Relaxed structures: I-4 Ni3P(110) on C2/m AlNbO4(110)

3 cells of Ni3P(110) on 2 of AlNbO4(110), with [1-1-1] along [001]; the film is strained by +0.3% and −3.4% in the plane and +2.0% along its normal. The learned potential PET-MAD placed the film on the substrate, for up to three pairs of terminations. DFT then relaxed up to 6 Å on each side of the interface, with the rest of the substrate held and the rest of the film rigid, and the same atoms of each slab alone.

The interface (24 Al, 24 Nb, 72 Ni, 96 O and 24 P atoms), relaxed in r2SCAN+rVV10:
240
Lattice="1.8918 6.1866 0 -10.7842 6.1866 0 0 0 46.08" pbc="T T F"
O -8.682 6.161 6.52
O -2.344 6.161 6.52
O -2.5 2.087 6.875
O -6.946 8.274 6.875
O -6.784 4.483 6.992
O -0.446 4.483 6.992
Al -6.986 6.352 7.164
Al -0.648 6.352 7.164
O -0.731 0.463 7.278
O -5.178 6.65 7.278
Nb -0.722 2.739 7.442
Nb -5.168 8.925 7.442
O -9.738 8.364 7.891
O -3.4 8.364 7.891
Nb -9.794 6.098 7.973
Nb -3.456 6.098 7.973
O -3.638 4.307 8.228
O -8.085 10.494 8.228
Al -3.585 2.523 8.463
Al -8.031 8.71 8.463
O -7.786 6.772 8.761
O -1.448 6.772 8.761
O -1.529 2.817 9.09
O -5.975 9.004 9.09
O -9.933 6.524 10.022
O -3.595 6.524 10.022
O -3.707 2.526 10.368
O -8.153 8.712 10.368
Al -8.081 6.756 10.619
Al -1.743 6.756 10.619
O -7.895 4.952 10.873
O -1.557 4.952 10.873
Nb -1.699 3.178 11.009
Nb -6.145 9.364 11.009
O -6.319 7.067 11.151
O 0.019 7.067 11.151
O -0.02 2.6 11.53
O -4.466 8.786 11.53
Nb -0.18 0.302 11.7
Nb -4.626 6.489 11.7
O -4.761 4.705 11.827
O -9.207 10.892 11.827
Al -4.613 2.891 12.046
Al -9.059 9.078 12.046
O -8.948 7.13 12.266
O -2.61 7.13 12.266
O -2.765 3.113 12.601
O -7.211 9.3 12.601
O -0.234 0.693 13.62
O -4.68 6.879 13.62
O -4.834 2.862 13.955
O -9.28 9.049 13.955
Al -9.169 7.101 14.175
Al -2.831 7.101 14.175
O -9.022 5.287 14.394
O -2.684 5.287 14.394
Nb -2.819 3.504 14.521
Nb -7.265 9.69 14.521
O -7.425 7.393 14.691
O -1.087 7.393 14.691
O -1.132 2.94 15.101
O -5.578 9.126 15.101
Nb -5.738 6.829 15.27
Nb 0.6 6.829 15.27
O -5.873 5.045 15.398
O 0.465 5.045 15.398
Al 0.613 3.232 15.616
Al -3.834 9.418 15.616
O -10.06 7.471 15.837
O -3.722 7.47 15.837
O -3.877 3.453 16.171
O -8.323 9.64 16.171
O -1.346 1.033 17.19
O -5.792 7.219 17.19
O 0.391 3.202 17.525
O -4.055 9.389 17.525
Al -10.282 7.441 17.745
Al -3.944 7.441 17.745
O -3.796 5.627 17.964
O -8.242 11.814 17.964
Nb -3.931 3.844 18.092
Nb -8.377 10.03 18.092
O -8.537 7.733 18.261
O -2.199 7.733 18.261
O -2.245 3.28 18.671
O -6.691 9.466 18.671
Nb -6.85 7.169 18.84
Nb -0.512 7.169 18.84
O -6.985 5.386 18.968
O -0.647 5.386 18.968
Al -0.5 3.572 19.187
Al -4.946 9.758 19.187
O -0.389 1.624 19.407
O -4.835 7.811 19.407
O -4.989 3.793 19.741
O -9.435 9.98 19.741
O -6.904 7.559 20.761
O -0.566 7.559 20.761
O -0.721 3.542 21.095
O -5.167 9.729 21.095
Al -0.61 1.594 21.315
Al -5.056 7.781 21.315
O -4.908 5.967 21.534
O 1.43 5.967 21.534
Nb -5.043 4.184 21.662
Nb -9.489 10.371 21.662
O -9.653 8.087 21.836
O -3.314 8.074 21.839
O -3.349 3.614 22.227
O -7.797 9.81 22.22
Nb -7.975 7.531 22.448
Nb -1.623 7.513 22.397
O -8.101 5.746 22.523
O -1.758 5.731 22.53
Al -1.592 3.915 22.719
Al -6.05 10.121 22.718
O -1.481 1.958 22.967
O -5.958 8.151 22.987
O -6.096 4.149 23.313
O 0.259 4.149 23.332
O -1.654 7.898 24.322
O -8.084 7.902 24.386
O -1.824 3.865 24.587
O -6.318 10.109 24.581
Al -1.667 1.946 24.858
Al -6.188 8.116 24.86
O 0.406 6.349 25.078
O -6.059 6.333 25.154
Nb -6.186 4.536 25.261
Nb 0.176 4.574 25.272
O -4.435 8.454 25.408
O 0.069 2.28 25.493
O -4.484 3.975 25.845
Nb -2.715 7.893 25.947
O -2.998 6.11 25.965
O -8.906 10.201 25.97
Al -2.709 4.306 26.107
Nb -9.045 7.964 26.215
Al -7.112 10.461 26.163
O -9.13 6.105 26.355
O -2.698 2.418 26.528
O -7.068 8.589 26.544
O -1.015 4.701 26.748
O -7.266 4.365 26.82
Ni -3.611 2.116 28.285
Ni -6.057 8.376 28.309
Ni -0.642 5.764 28.426
Ni -9.068 6.061 28.419
Ni 0.637 2.147 28.613
Ni -4.82 5.911 28.607
Ni -6.837 4.391 28.728
P -0.497 0.357 28.772
P -2.73 6.513 28.859
P -6.934 6.571 28.907
Ni -9.123 10.562 28.896
Ni -2.655 4.34 29.041
P -4.752 3.806 29.227
P -7.054 10.108 29.345
P -0.474 3.819 29.416
Ni -3.949 8.171 29.585
Ni -1.617 1.992 29.714
Ni -8.132 8.23 29.749
Ni -8.011 5.618 30.617
Ni 0.411 5.619 30.647
Ni -3.785 5.632 30.748
Ni -10.11 6.828 30.7
Ni -1.644 6.852 30.717
Ni -5.868 6.896 30.772
Ni -3.691 3.008 31.06
Ni -6.007 9.217 31.085
Ni 0.577 2.986 31.182
Ni -5.839 4.263 31.155
Ni -1.605 4.247 31.297
Ni -8.175 10.445 31.258
Ni -3.884 7.842 32.045
Ni -1.55 1.636 32.086
Ni -8.113 7.816 32.104
P -6.883 5.987 32.444
P 1.579 5.993 32.436
P -2.641 6.015 32.48
P -4.825 3.34 32.968
P -0.599 3.329 33.048
P -7.145 9.516 33.009
Ni -8.974 5.589 33.078
Ni -4.772 5.586 33.082
Ni -0.516 5.603 33.091
Ni -10.163 7.739 33.434
Ni -5.932 7.748 33.417
Ni -1.718 7.761 33.423
Ni -5.04 10.136 33.426
Ni -2.744 3.945 33.46
Ni -9.278 10.132 33.462
Ni -1.513 2.186 34.805
Ni -7.035 5.986 34.787
Ni -2.81 5.986 34.787
Ni 1.415 5.986 34.787
Ni -8.072 8.373 34.805
Ni -3.847 8.373 34.805
Ni -4.682 4.326 35.157
Ni -0.456 4.326 35.157
P -9.147 6.56 35.214
P -4.922 6.56 35.214
P -0.697 6.56 35.214
Ni -7.015 10.512 35.157
P -6.795 3.905 35.754
P -2.57 3.905 35.754
P -9.129 10.091 35.754
Ni 0.529 2.026 36.08
Ni -6.03 8.212 36.08
Ni -1.804 8.212 36.08
Ni -5.877 5.61 36.99
Ni -1.651 5.61 36.99
Ni -8.21 11.796 36.99
Ni -8.006 6.843 37.116
Ni -3.78 6.843 37.116
Ni 0.445 6.843 37.116
Ni -1.585 3.011 37.448
Ni -8.144 9.198 37.448
Ni -3.919 9.198 37.448
Ni -3.745 4.254 37.495
Ni 0.481 4.254 37.495
Ni -6.078 10.441 37.495
Ni 0.52 1.714 38.458
Ni -6.039 7.901 38.458
Ni -1.814 7.901 38.458
P -9.08 6.112 38.954
P -4.855 6.112 38.954
P -0.629 6.112 38.954
Ni -6.95 5.58 39.318
Ni -2.725 5.58 39.318
Ni 1.5 5.58 39.318
P -2.758 3.409 39.439
P -9.316 9.596 39.439
P -5.091 9.596 39.439
Ni -1.509 1.683 39.577
Ni -4.868 4.064 39.621
Ni -0.643 4.064 39.621
Ni -8.068 7.87 39.577
Ni -3.842 7.87 39.577
Ni -7.202 10.25 39.621

The strained slab of I-4 Ni3P(110) alone (72 Ni and 24 P atoms), relaxed in r2SCAN+rVV10:
96
Lattice="1.8918 6.1866 0 -10.7842 6.1866 0 0 0 25.6" pbc="T T F"
Ni -3.6 2.139 7.319
Ni 0.625 2.139 7.318
Ni -9.104 5.903 7.261
Ni -4.878 5.903 7.261
Ni -0.653 5.903 7.261
Ni -5.934 8.326 7.319
P -0.458 0.348 7.413
P -7.017 6.535 7.412
P -2.792 6.535 7.413
Ni -6.869 4.396 7.618
Ni -2.644 4.395 7.619
Ni -9.202 10.582 7.619
P -4.772 3.835 7.934
P -0.546 3.835 7.934
P -7.105 10.021 7.934
Ni -1.579 1.973 8.403
Ni -8.138 8.16 8.402
Ni -3.912 8.16 8.403
Ni -8.021 5.627 9.395
Ni -3.796 5.627 9.395
Ni 0.43 5.627 9.395
Ni -10.127 6.863 9.403
Ni -5.902 6.863 9.403
Ni -1.677 6.863 9.404
Ni -3.678 3.03 9.777
Ni 0.547 3.03 9.777
Ni -6.011 9.217 9.777
Ni -5.828 4.274 9.909
Ni -1.603 4.274 9.909
Ni -8.162 10.46 9.909
Ni -1.565 1.654 10.78
Ni -8.124 7.841 10.78
Ni -3.898 7.841 10.78
P -6.872 6.017 11.142
P -2.646 6.017 11.142
P 1.579 6.017 11.142
P -4.816 3.348 11.678
P -0.591 3.348 11.678
P -7.15 9.535 11.678
Ni -8.983 5.606 11.774
Ni -4.758 5.606 11.774
Ni -0.532 5.606 11.774
Ni -2.721 3.953 12.124
Ni -10.17 7.763 12.118
Ni -5.944 7.763 12.118
Ni -1.719 7.763 12.119
Ni -9.28 10.14 12.124
Ni -5.055 10.14 12.124
Ni -1.513 2.19 13.486
Ni -7.035 5.99 13.469
Ni -2.809 5.99 13.469
Ni 1.416 5.99 13.469
Ni -8.071 8.377 13.486
Ni -3.846 8.377 13.486
Ni -4.681 4.33 13.838
Ni -0.456 4.33 13.838
Ni -7.015 10.517 13.838
P -9.147 6.564 13.895
P -4.921 6.564 13.895
P -0.696 6.564 13.895
P -6.795 3.909 14.435
P -2.569 3.909 14.435
P -9.128 10.095 14.435
Ni 0.53 2.03 14.761
Ni -6.029 8.216 14.761
Ni -1.804 8.216 14.761
Ni -5.876 5.614 15.672
Ni -1.651 5.614 15.672
Ni -8.21 11.8 15.672
Ni -8.005 6.847 15.797
Ni -3.78 6.847 15.797
Ni 0.446 6.847 15.797
Ni -1.584 3.015 16.13
Ni -8.143 9.202 16.13
Ni -3.918 9.202 16.13
Ni -3.744 4.258 16.177
Ni 0.481 4.258 16.177
Ni -6.078 10.445 16.177
Ni 0.52 1.718 17.139
Ni -6.039 7.905 17.139
Ni -1.813 7.905 17.139
P -9.079 6.116 17.635
P -4.854 6.116 17.635
P -0.629 6.116 17.635
Ni -6.95 5.584 17.999
Ni -2.725 5.584 17.999
Ni 1.501 5.584 17.999
P -2.757 3.413 18.12
P -9.316 9.6 18.12
P -5.09 9.6 18.12
Ni -1.508 1.687 18.258
Ni -4.868 4.068 18.303
Ni -0.642 4.068 18.303
Ni -8.067 7.874 18.258
Ni -3.842 7.874 18.258
Ni -7.201 10.254 18.303
